Relaxed structures: C2/c MgGeO3(110) on I4/mmm Bi2O2Se(103)

2 cells of MgGeO3(110) on 2 of Bi2O2Se(103), with [1-12] along [010]; the film is strained by +0.5% and −1.8% in the plane and +0.9% along its normal. The learned potential PET-MAD placed the film on the substrate, for up to three pairs of terminations. DFT then relaxed up to 6 Å on each side of the interface, with the rest of the substrate held and the rest of the film rigid, and the same atoms of each slab alone.

The interface (32 Bi, 24 Ge, 24 Mg, 104 O and 16 Se atoms), relaxed in r2SCAN+rVV10:
200
Lattice="-7.769 0 0 -1.9422 -8.4443 0 0 0 56" pbc="T T F"
O -7.798 -1.759 7.102
O -3.913 -1.759 7.102
Bi -7.792 -3.998 7.631
Bi -3.908 -3.998 7.631
Se -5.839 -6.453 7.896
Se -1.955 -6.453 7.896
Bi -5.907 -0.922 7.936
Bi -2.022 -0.922 7.936
O -5.847 -3.067 8.441
O -1.963 -3.067 8.441
O -7.778 -4.306 9.826
O -3.894 -4.306 9.826
Bi -7.773 -6.596 10.23
Bi -3.889 -6.596 10.23
Se -7.743 -0.81 10.46
Se -3.859 -0.81 10.46
Bi -5.838 -3.462 10.779
Bi -1.953 -3.462 10.779
O -5.835 -5.647 11.247
O -1.95 -5.647 11.247
O -7.769 -7.039 12.611
O -3.885 -7.039 12.611
Bi -5.827 -0.848 13.147
Bi -1.942 -0.848 13.147
Se -7.769 -3.487 13.314
Se -3.885 -3.487 13.314
Bi -5.827 -6.126 13.482
Bi -1.942 -6.126 13.482
O -5.827 -8.379 14.017
O -1.942 -8.379 14.017
O -5.827 -1.275 15.423
O -1.942 -1.275 15.423
Bi -5.827 -3.528 15.958
Bi -1.942 -3.528 15.958
Se -7.769 -6.167 16.126
Se -3.884 -6.167 16.126
Bi -7.769 -0.362 16.293
Bi -3.884 -0.362 16.293
O -7.769 -2.615 16.829
O -3.885 -2.615 16.829
O -5.827 -3.955 18.234
O -1.942 -3.955 18.234
Bi -5.827 -6.208 18.77
Bi -1.942 -6.208 18.77
Se -5.827 -0.403 18.937
Se -1.942 -0.403 18.937
Bi -7.769 -3.042 19.105
Bi -3.885 -3.042 19.105
O -7.769 -5.295 19.64
O -3.885 -5.295 19.64
O -5.827 -6.636 21.046
O -1.942 -6.636 21.046
Bi -7.769 -0.444 21.581
Bi -3.885 -0.444 21.581
Se -5.827 -3.084 21.749
Se -1.942 -3.084 21.749
Bi -7.769 -5.723 21.916
Bi -3.885 -5.723 21.916
O -7.769 -7.976 22.452
O -3.885 -7.976 22.452
O -7.757 -0.889 23.846
O -3.888 -0.858 23.828
Bi -7.719 -3.073 24.384
Bi -3.861 -3.114 24.36
Se -5.847 -5.829 24.543
Bi -3.904 -8.405 24.733
Se -2.05 -5.782 24.736
Bi -7.666 -8.35 24.765
O -5.8 -2.188 25.231
O -1.932 -2.232 25.178
O -3.905 -3.57 26.615
O -7.67 -3.51 26.652
Se -3.871 -0.128 27.149
Bi -3.582 -5.674 27.154
Bi -7.615 -5.664 27.429
Bi -5.763 -2.494 27.474
Bi -1.902 -2.505 27.472
Se -0.066 -0.195 27.739
O -1.864 -4.824 28.06
O -5.841 -4.691 28.301
O -7.563 -6.036 29.683
O -2.606 -1.809 29.733
Mg -1.641 -0.134 30.101
Mg -6.433 -4.47 30.193
O -5.363 -2.678 30.326
O -2.556 -6.869 30.389
Ge -8.66 -6.765 30.77
Ge -3.713 -2.509 30.821
O -5.049 -7.543 30.949
O -7.914 -3.357 30.922
O -7.861 -8.302 31.328
O -2.984 -4.078 31.358
Mg -6.847 -1.74 31.391
Mg -3.939 -5.962 31.472
O -5.629 -5.014 31.927
O -0.79 -0.785 31.873
Ge -1.297 -3.982 32.04
Ge -6.192 -8.184 32.052
O -8.626 -5.73 32.283
O -3.795 -1.486 32.318
O -3.386 -6.76 33.248
O -6.302 -2.527 33.226
Ge -5.815 -4.245 33.441
Ge -0.967 -0.046 33.406
O -6.341 -7.429 33.583
O -1.462 -3.211 33.566
O -9.007 -8.407 34.086
O -4.14 -4.181 34.103
Mg -8.012 -6.534 34.223
Mg -3.146 -2.313 34.228
O -2.039 -0.612 34.65
Ge -3.393 -5.71 34.703
O -6.897 -4.827 34.663
Ge -6.313 -1.481 34.692
O -1.757 -5.556 35.133
O -4.677 -1.337 35.13
Mg -5.654 -8.065 35.422
Mg -8.568 -3.843 35.422
O -4.534 -6.315 35.854
O -7.447 -2.093 35.854
O -7.289 -7.057 36.152
O -2.433 -2.835 36.152
Mg -6.17 -5.309 36.584
Mg -1.314 -1.086 36.584
O -2.265 -7.795 36.907
O -5.179 -3.572 36.907
O -7.84 -4.348 37.331
O -2.985 -0.126 37.331
Ge -8.399 -7.635 37.355
Ge -3.543 -3.413 37.355
Mg -3.816 -6.825 37.75
Mg -6.73 -2.603 37.75
O -2.806 -4.95 37.933
O -5.719 -0.728 37.933
O -5.541 -5.97 38.4
O -0.685 -1.748 38.4
Ge -1.129 -4.892 38.601
Ge -4.042 -0.67 38.601
O -8.411 -6.614 38.845
O -3.555 -2.392 38.845
O -3.232 -7.677 39.664
O -6.146 -3.454 39.664
Ge -5.662 -5.178 39.909
Ge -0.807 -0.955 39.909
O -6.103 -8.321 40.11
O -1.248 -4.099 40.11
O -3.984 -5.119 40.577
O -6.897 -0.897 40.577
Mg -7.829 -7.466 40.762
Mg -2.974 -3.244 40.762
Ge -3.246 -6.656 41.155
O -6.718 -5.72 41.181
Ge -6.16 -2.434 41.155
O -1.863 -1.498 41.181
O -1.611 -6.496 41.604
O -4.525 -2.274 41.604
Mg -8.39 -4.76 41.927
Mg -3.535 -0.538 41.927
O -4.356 -7.232 42.359
O -7.27 -3.01 42.359
O -7.111 -7.974 42.657
O -2.256 -3.752 42.657
Mg -5.992 -6.226 43.089
Mg -1.137 -2.003 43.089
O -5.001 -4.49 43.412
O -0.145 -0.267 43.412
Ge -3.369 -4.362 43.831
Ge -6.282 -0.14 43.831
O -7.648 -5.234 43.855
O -2.793 -1.012 43.855
Mg -3.617 -7.756 44.315
Mg -6.53 -3.534 44.315
O -2.624 -5.889 44.411
O -5.537 -1.667 44.411
O -5.276 -6.832 44.938
O -8.189 -2.61 44.938
Ge -8.727 -5.814 45.082
Ge -3.872 -1.592 45.082
O -8.23 -7.529 45.284
O -3.375 -3.307 45.284
O -5.864 -4.338 46.285
O -1.008 -0.116 46.285
Ge -5.433 -6.093 46.48
Ge -0.578 -1.871 46.48
O -8.925 -5.03 46.584
O -4.069 -0.808 46.584
Mg -7.754 -8.329 47.099
Mg -2.898 -4.106 47.099
O -3.79 -6.001 47.248
O -6.704 -1.779 47.248
O -6.599 -6.775 47.537
O -1.744 -2.553 47.537
Ge -3.044 -7.571 47.852
Ge -5.957 -3.349 47.852
O -9.145 -7.288 48.248
Mg -7.997 -5.636 48.223
O -4.289 -3.066 48.248
Mg -3.141 -1.413 48.223
O -4.109 -8.355 48.901
O -7.022 -4.133 48.901

The strained slab of C2/c MgGeO3(110) alone (24 Ge, 24 Mg and 72 O atoms), relaxed in r2SCAN+rVV10:
120
Lattice="-7.769 0 0 -1.9422 -8.4443 0 0 0 33.6" pbc="T T F"
O -7.501 -5.93 7.152
O -2.645 -1.708 7.152
O -2.464 -6.991 7.81
Mg -6.532 -4.422 7.824
O -5.377 -2.769 7.81
Mg -1.676 -0.2 7.824
Ge -8.565 -6.712 8.206
Ge -3.709 -2.49 8.206
O -5.014 -7.507 8.521
O -7.927 -3.285 8.521
O -7.821 -8.286 8.803
O -2.966 -4.064 8.803
Mg -3.859 -5.958 8.967
Mg -6.773 -1.736 8.967
O -5.601 -5.027 9.469
O -0.745 -0.804 9.469
Ge -6.181 -8.191 9.578
Ge -1.325 -3.969 9.578
O -8.663 -5.726 9.776
O -3.807 -1.504 9.776
O -3.363 -6.753 10.782
O -6.276 -2.53 10.782
Ge -5.794 -4.252 10.979
Ge -0.939 -0.03 10.979
O -6.343 -7.451 11.116
O -1.488 -3.229 11.116
O -8.98 -8.403 11.643
O -4.125 -4.181 11.643
Mg -8.002 -6.53 11.745
Mg -3.147 -2.308 11.745
Ge -3.38 -5.706 12.245
O -6.889 -4.83 12.193
Ge -6.294 -1.484 12.245
O -2.033 -0.608 12.193
O -1.744 -5.564 12.675
O -4.658 -1.342 12.675
Mg -5.649 -8.065 12.959
Mg -8.562 -3.843 12.959
O -4.528 -6.315 13.391
O -7.442 -2.093 13.391
O -7.283 -7.057 13.689
O -2.428 -2.835 13.689
Mg -6.164 -5.309 14.121
Mg -1.309 -1.087 14.121
O -2.26 -7.795 14.444
O -5.173 -3.573 14.444
Ge -8.393 -7.636 14.892
O -7.835 -4.348 14.867
Ge -3.538 -3.413 14.892
O -2.979 -0.126 14.867
Mg -3.811 -6.825 15.287
Mg -6.724 -2.603 15.287
O -2.801 -4.95 15.47
O -5.714 -0.728 15.47
O -5.535 -5.97 15.937
O -0.68 -1.748 15.937
Ge -8.892 -4.893 16.138
Ge -4.037 -0.67 16.138
O -8.405 -6.614 16.382
O -3.55 -2.392 16.382
O -3.227 -7.677 17.201
O -6.14 -3.455 17.201
Ge -5.657 -5.178 17.445
Ge -0.801 -0.956 17.445
O -6.098 -8.321 17.647
O -1.242 -4.099 17.647
O -3.978 -5.119 18.113
O -6.892 -0.897 18.113
Mg -7.824 -7.466 18.299
Mg -2.968 -3.244 18.299
Ge -3.241 -6.656 18.692
O -6.713 -5.72 18.718
Ge -6.154 -2.434 18.692
O -1.857 -1.498 18.718
O -1.606 -6.496 19.14
O -4.519 -2.274 19.14
Mg -8.385 -4.76 19.464
Mg -3.529 -0.538 19.464
O -4.351 -7.232 19.896
O -7.264 -3.01 19.896
O -7.106 -7.974 20.194
O -2.25 -3.752 20.194
Mg -5.987 -6.226 20.626
Mg -1.131 -2.004 20.626
O -4.996 -4.49 20.949
O -0.14 -0.268 20.949
O -7.643 -5.234 21.392
Ge -3.364 -4.362 21.368
O -2.787 -1.012 21.392
Ge -6.277 -0.14 21.368
Mg -3.611 -7.756 21.852
O -2.619 -5.889 21.948
Mg -6.525 -3.534 21.852
O -5.532 -1.667 21.948
O -5.271 -6.832 22.475
O -8.184 -2.61 22.475
Ge -8.722 -5.814 22.619
Ge -3.866 -1.592 22.619
O -8.225 -7.529 22.821
O -3.369 -3.307 22.821
O -5.858 -4.338 23.822
O -1.003 -0.116 23.822
Ge -5.428 -6.093 24.016
Ge -0.572 -1.871 24.016
O -8.919 -5.03 24.121
O -4.064 -0.808 24.121
Mg -7.748 -8.329 24.636
Mg -2.893 -4.107 24.636
O -3.785 -6.001 24.785
O -6.698 -1.779 24.785
O -6.594 -6.775 25.074
O -1.738 -2.553 25.074
Ge -3.038 -7.571 25.389
Ge -5.952 -3.349 25.389
O -9.139 -7.288 25.784
Mg -7.991 -5.636 25.76
O -4.284 -3.066 25.784
Mg -3.136 -1.414 25.76
O -4.103 -8.355 26.438
O -7.016 -4.133 26.438
